Relaxed surfaces of PdIn (Pm-3m)

Miller indices refer to the conventional cell with roughly a = 3.2 Å. A slab's termination, or an adsorbate's site, needn't be the most stable one. Unless it was free, the lattice is the bulk crystal's, which may come from another functional.

A (110) slab (7 In and 7 Pd atoms), relaxed in PBEsol:
14
Lattice="3.2471 0 0 0 4.592 0 0 0 28.1161" pbc="T T F"
In 1.624 2.296 7.021
Pd 0 0 7.286
In 1.624 0 9.449
Pd 0 2.296 9.532
Pd 0 0 11.745
In 1.624 2.296 11.78
In 1.624 0 14.058
Pd 0 2.296 14.058
In 1.624 2.296 16.336
Pd 0 0 16.372
Pd 0 2.296 18.584
In 1.624 0 18.667
Pd 0 0 20.83
In 1.624 2.296 21.096

A (211) slab (24 In and 24 Pd atoms), relaxed in PBEsol:
48
Lattice="5.6241 0 0 0 9.1841 0 0 0 30.2473" pbc="T T F"
In 2.911 0 7.278
Pd 0.047 0 7.6
In 1.068 2.362 8.338
In 1.068 6.822 8.338
Pd 3.865 2.188 8.663
Pd 3.865 6.996 8.663
In 4.783 4.592 9.522
Pd 2.005 4.592 9.684
Pd 1.873 0 10.041
In 4.702 0 10.058
Pd 0.077 2.386 11.111
Pd 0.077 6.798 11.111
In 2.852 2.329 11.162
In 2.852 6.855 11.162
Pd 3.931 4.592 12.342
In 1.077 4.592 12.401
In 0.827 0 12.556
Pd 3.586 0 12.647
Pd 1.848 2.282 13.82
In 4.684 2.307 13.772
Pd 1.848 6.902 13.82
In 4.684 6.877 13.772
In 2.913 4.592 15.004
Pd 0.124 4.592 15.058
In 2.711 0 15.243
Pd 5.501 0 15.19
Pd 3.776 2.31 16.427
Pd 3.776 6.874 16.427
In 0.94 2.285 16.475
In 0.94 6.899 16.475
Pd 2.038 4.592 17.6
In 4.797 4.592 17.691
In 4.547 0 17.846
Pd 1.693 0 17.905
Pd 5.547 2.206 19.136
In 2.772 2.263 19.085
In 2.772 6.921 19.085
Pd 5.547 6.978 19.136
In 0.922 4.592 20.189
Pd 3.751 4.592 20.206
Pd 3.619 0 20.563
In 0.842 0 20.726
Pd 1.759 2.404 21.584
Pd 1.759 6.78 21.584
In 4.556 2.23 21.909
In 4.556 6.954 21.909
Pd 5.577 4.592 22.647
In 2.713 4.592 22.97

A (221) slab (28 In and 28 Pd atoms), relaxed in PBEsol:
56
Lattice="7.2607 0 0 -2.9043 8.7128 0 0 0 29.493" pbc="T T F"
In 0.77 0.23 7.346
Pd 1.596 2.781 8.05
Pd 0.063 7.353 7.975
In 3.785 1.21 8.052
In 2.093 5.487 8.084
Pd 2.875 8.121 8.737
Pd 4.181 3.797 8.953
In 5.067 6.389 9.108
In 6.462 2.24 9.166
Pd -0.039 4.828 9.83
Pd 1.537 0.498 10.025
In 0.756 7.489 10.479
In 2.133 3.144 10.586
Pd 2.941 5.809 10.906
Pd 4.369 1.456 10.987
In 3.641 8.472 11.371
In 5.097 4.116 11.512
Pd -1.464 6.797 11.99
Pd -0.064 2.382 12.073
In 0.697 5.073 12.541
In 2.207 0.732 12.663
Pd 1.512 7.739 13.114
Pd 2.909 3.402 13.23
In 3.649 6.036 13.596
In 5.067 1.693 13.678
Pd 4.33 8.679 14.115
Pd -1.449 4.356 14.277
In -0.708 7.035 14.717
In 0.708 2.646 14.776
Pd 1.449 5.324 15.215
Pd 2.931 1.002 15.378
In 2.193 7.987 15.815
In 3.612 3.645 15.897
Pd 4.352 6.279 16.263
Pd 5.749 1.942 16.379
In 0.697 0.236 16.83
In -0.697 4.608 16.952
Pd 0.064 7.298 17.42
Pd 1.464 2.884 17.502
In 2.164 5.565 17.981
In 3.62 1.209 18.122
Pd 2.891 8.224 18.506
Pd 4.32 3.872 18.587
In -2.133 6.537 18.907
In 6.505 2.192 19.014
Pd 1.367 0.47 19.468
Pd 0.039 4.853 19.663
In 0.799 7.441 20.327
In 2.194 3.292 20.385
Pd 3.079 5.884 20.54
Pd 4.386 1.56 20.756
In 5.168 4.194 21.409
Pd -1.596 6.9 21.443
In 3.475 8.471 21.44
Pd -0.063 2.328 21.518
In 2.134 0.739 22.147

A (111) slab (16 In and 16 Pd atoms), relaxed in PBEsol:
32
Lattice="4.592 0 0 0 7.9537 0 0 0 29.3375" pbc="T T F"
Pd 0 0.003 7.584
In 0 2.648 7.995
In 2.296 6.608 7.957
Pd 0 5.299 8.997
Pd 2.296 1.302 9.055
In 2.296 3.988 9.821
In 0 7.921 10.154
Pd 0 2.697 10.838
Pd 2.296 6.553 10.949
In 2.296 1.34 11.802
In 0 5.268 11.844
Pd 2.296 3.968 12.844
Pd 0 7.936 12.911
In 0 2.661 13.683
In 2.296 6.605 13.696
Pd 2.296 1.339 14.597
Pd 0 5.289 14.741
In 0 0.023 15.642
In 2.296 3.967 15.654
Pd 2.296 6.645 16.426
Pd 0 2.66 16.494
In 2.296 1.36 17.493
In 0 5.288 17.536
Pd 0 0.075 18.389
Pd 2.296 3.931 18.499
In 2.296 6.661 19.184
In 0 2.64 19.516
Pd 2.296 1.33 20.34
Pd 0 5.327 20.283
In 2.296 3.98 21.342
In 0 0.02 21.38
Pd 2.296 6.625 21.754
